Relaxed surfaces of LiPd3IrZn3 (Cmme)

Miller indices refer to the conventional cell with roughly a = 6.0 Å, b = 8.5 Å, c = 8.5 Å. A slab's termination, or an adsorbate's site, needn't be the most stable one. Unless it was free, the lattice is the bulk crystal's, which may come from another functional.

A (001) slab (4 Ir, 4 Li, 12 Pd and 12 Zn atoms), relaxed in r2SCAN with the first 16 atoms held:
32
Lattice="5.1846 0 0 -1.6876 4.9023 0 0 0 29.2841" pbc="T T F"
Pd 0 0 11.422
Zn 2.592 0 11.422
Zn -0.844 2.451 11.422
Pd 1.748 2.451 11.422
Ir 3.467 1.226 13.508
Zn 0.874 1.226 13.6
Pd 0.03 3.677 13.554
Zn 2.623 3.677 13.6
Pd 0 0 15.684
Li 2.592 0 15.684
Li -0.844 2.451 15.684
Pd 1.748 2.451 15.684
Zn 0.874 1.226 17.769
Pd 3.467 1.226 17.815
Zn 2.623 3.677 17.769
Ir 0.03 3.677 17.861
Li 2.592 0 7.05
Li -0.844 2.452 7.05
Pd 1.713 2.477 7.271
Pd -1.652 4.877 7.271
Zn 0.874 1.226 9.283
Pd 3.467 1.226 9.254
Ir 0.03 3.677 9.317
Zn 2.623 3.677 9.283
Zn -0.835 2.463 19.927
Zn 0.896 4.89 19.927
Pd 5.182 0.002 19.963
Pd 1.752 2.449 19.963
Ir 3.467 1.226 21.943
Pd 0.03 3.677 22.035
Zn 0.874 1.226 22.212
Zn 2.623 3.677 22.212

A (001) slab (4 Ir, 4 Li, 12 Pd and 12 Zn atoms), relaxed in r2SCAN with the first 16 atoms held:
32
Lattice="5.1846 0 0 -1.6876 4.9023 0 0 0 29.2832" pbc="T T F"
Pd 0 0 11.422
Li 2.592 0 11.422
Li -0.844 2.451 11.422
Pd 1.748 2.451 11.422
Zn 0.874 1.226 13.507
Zn 2.623 3.677 13.507
Pd 3.467 1.226 13.552
Ir 0.03 3.677 13.599
Pd 0 0 15.684
Zn 2.592 0 15.684
Zn -0.844 2.451 15.684
Pd 1.748 2.451 15.684
Ir 3.467 1.226 17.77
Pd 0.03 3.677 17.816
Zn 0.874 1.226 17.862
Zn 2.623 3.677 17.862
Zn 2.597 0.007 7.143
Zn 4.336 2.444 7.143
Pd 1.732 2.463 7.243
Pd -1.671 4.89 7.243
Ir 3.467 1.226 9.238
Pd 0.03 3.677 9.3
Zn 0.874 1.226 9.357
Zn 2.623 3.677 9.357
Li 2.619 0.037 19.916
Li 4.315 2.414 19.916
Pd 1.733 2.462 19.95
Pd -1.672 4.891 19.95
Ir 0.03 3.677 21.898
Pd 3.467 1.226 22.018
Zn 0.874 1.226 22.106
Zn 2.623 3.677 22.106

A (111) slab (6 Ir, 6 Li, 18 Pd and 18 Zn atoms), relaxed in r2SCAN with the first 16 atoms held:
48
Lattice="5.1846 0 0 1.6876 9.8335 0 0 0 24.9903" pbc="T T F"
Li 0.844 1.222 11.433
Pd 3.436 1.222 11.433
Zn 2.562 3.64 11.41
Pd 1.688 6.139 11.433
Zn 4.28 6.139 11.433
Ir 3.406 8.558 11.41
Ir 5.154 3.72 11.455
Zn 5.998 8.637 11.456
Zn 4.31 2.418 13.534
Pd 0 0 13.558
Li 2.592 0 13.558
Pd 1.718 2.458 13.557
Zn 0.844 4.917 13.558
Pd 3.436 4.917 13.558
Zn 2.562 7.415 13.581
Pd 5.154 7.376 13.558
Li 2.452 3.671 6.836
Zn 5.996 8.608 7.033
Zn 0.87 1.211 7.115
Zn 4.224 6.095 7.079
Pd 3.408 8.579 7.22
Pd 5.047 3.606 7.273
Ir 1.615 6.207 7.344
Ir 3.476 1.153 7.352
Pd 1.707 2.456 9.254
Zn 5.968 4.846 9.302
Pd 3.382 4.896 9.261
Zn 2.548 7.388 9.329
Pd 5.125 7.369 9.301
Pd 6.853 9.82 9.307
Zn 2.551 0.005 9.362
Li 4.295 2.453 9.362
Zn 0.876 1.191 15.631
Li 6.024 8.631 15.626
Ir 3.458 1.284 15.698
Zn 2.57 3.696 15.661
Pd 5.171 3.683 15.672
Ir 1.733 6.131 15.687
Zn 4.317 6.185 15.684
Pd 3.41 8.585 15.733
Pd 5.18 0.039 17.709
Pd 1.684 2.474 17.741
Pd 3.494 4.869 17.719
Pd 5.284 7.426 17.665
Zn 2.608 0.006 17.772
Zn 0.896 4.962 17.818
Zn 4.287 2.442 17.853
Li 2.665 7.363 18.029

A (010) slab (6 Ir, 6 Li, 18 Pd and 18 Zn atoms), relaxed in r2SCAN with the first 16 atoms held:
48
Lattice="6.0217 0 0 0 8.5244 0 0 0 24.872" pbc="T T F"
Li 1.505 0 11.381
Li 4.516 0 11.381
Pd 0 2.13 11.381
Ir 3.011 2.177 11.381
Zn 1.505 4.262 11.381
Zn 4.516 4.262 11.381
Ir 0 6.348 11.381
Pd 3.011 6.394 11.381
Pd 0 0 13.491
Pd 3.011 0 13.491
Zn 1.505 2.085 13.491
Zn 4.516 2.085 13.491
Pd 0 4.262 13.491
Pd 3.011 4.262 13.491
Zn 1.505 6.44 13.491
Zn 4.516 6.44 13.491
Li 1.505 0 6.879
Li 4.516 0 6.879
Zn 1.505 4.262 6.979
Zn 4.516 4.262 6.979
Pd 3.011 2.203 7.211
Pd 0 6.322 7.211
Ir 0 2.254 7.325
Ir 3.011 6.271 7.325
Pd 0 0.015 9.133
Pd 3.011 8.51 9.133
Zn 1.538 2.079 9.299
Zn 4.484 2.079 9.299
Pd 0 4.266 9.272
Pd 3.011 4.258 9.272
Zn 1.473 6.446 9.299
Zn 4.549 6.446 9.299
Li 1.505 0 15.549
Li 4.516 0 15.549
Pd 3.011 2.126 15.601
Ir 0 2.169 15.605
Zn 1.505 4.262 15.605
Zn 4.516 4.262 15.605
Pd 0 6.399 15.601
Ir 3.011 6.355 15.605
Pd 0 0.004 17.586
Pd 3.011 8.52 17.586
Zn 1.494 2.107 17.709
Zn 4.528 2.107 17.709
Pd 3.011 4.241 17.691
Pd 0 4.284 17.691
Zn 1.517 6.418 17.709
Zn 4.505 6.418 17.709

A (110) slab (6 Ir, 6 Li, 18 Pd and 18 Zn atoms), relaxed in r2SCAN with the first 16 atoms held:
48
Lattice="5.1846 0 0 0 8.5244 0 0 0 27.8013" pbc="T T F"
Pd 1.748 0 12.062
Li 4.341 0 12.062
Pd 1.748 4.262 12.062
Zn 4.341 4.262 12.062
Pd 0.03 2.13 13.288
Zn 2.623 2.085 13.288
Ir 0.03 6.348 13.288
Zn 2.623 6.44 13.288
Li 0.905 0 14.513
Pd 3.497 0 14.513
Zn 0.905 4.262 14.513
Pd 3.497 4.262 14.513
Zn 4.371 2.085 15.739
Ir 1.779 2.177 15.739
Pd 1.779 6.394 15.739
Zn 4.371 6.44 15.739
Li 0.596 8.399 6.902
Zn 0.901 4.354 7.188
Pd 3.48 4.257 7.28
Pd 3.152 8.481 7.442
Zn 4.268 2.085 8.35
Pd 1.658 2.158 8.331
Zn 4.369 6.415 8.266
Ir 1.741 6.364 8.45
Pd 0.005 0 9.53
Zn 2.589 4.236 9.626
Pd 0.008 4.253 9.625
Li 2.564 0.032 9.722
Zn 0.879 2.07 10.814
Zn 0.87 6.449 10.845
Pd 3.487 6.388 10.823
Ir 3.483 2.174 10.858
Li 2.63 0.001 16.999
Pd 0.032 4.277 16.981
Zn 2.623 4.256 16.996
Pd 0.029 8.509 16.969
Zn 0.958 2.083 18.113
Pd 3.53 2.137 18.188
Ir 3.551 6.337 18.183
Zn 0.983 6.453 18.178
Pd 1.782 0.038 19.498
Li 4.349 0.002 19.508
Pd 1.794 4.254 19.487
Zn 4.352 4.267 19.543
Ir 0.184 2.165 20.43
Pd 0.111 6.393 20.514
Zn 2.707 6.441 20.554
Zn 2.798 2.123 20.671
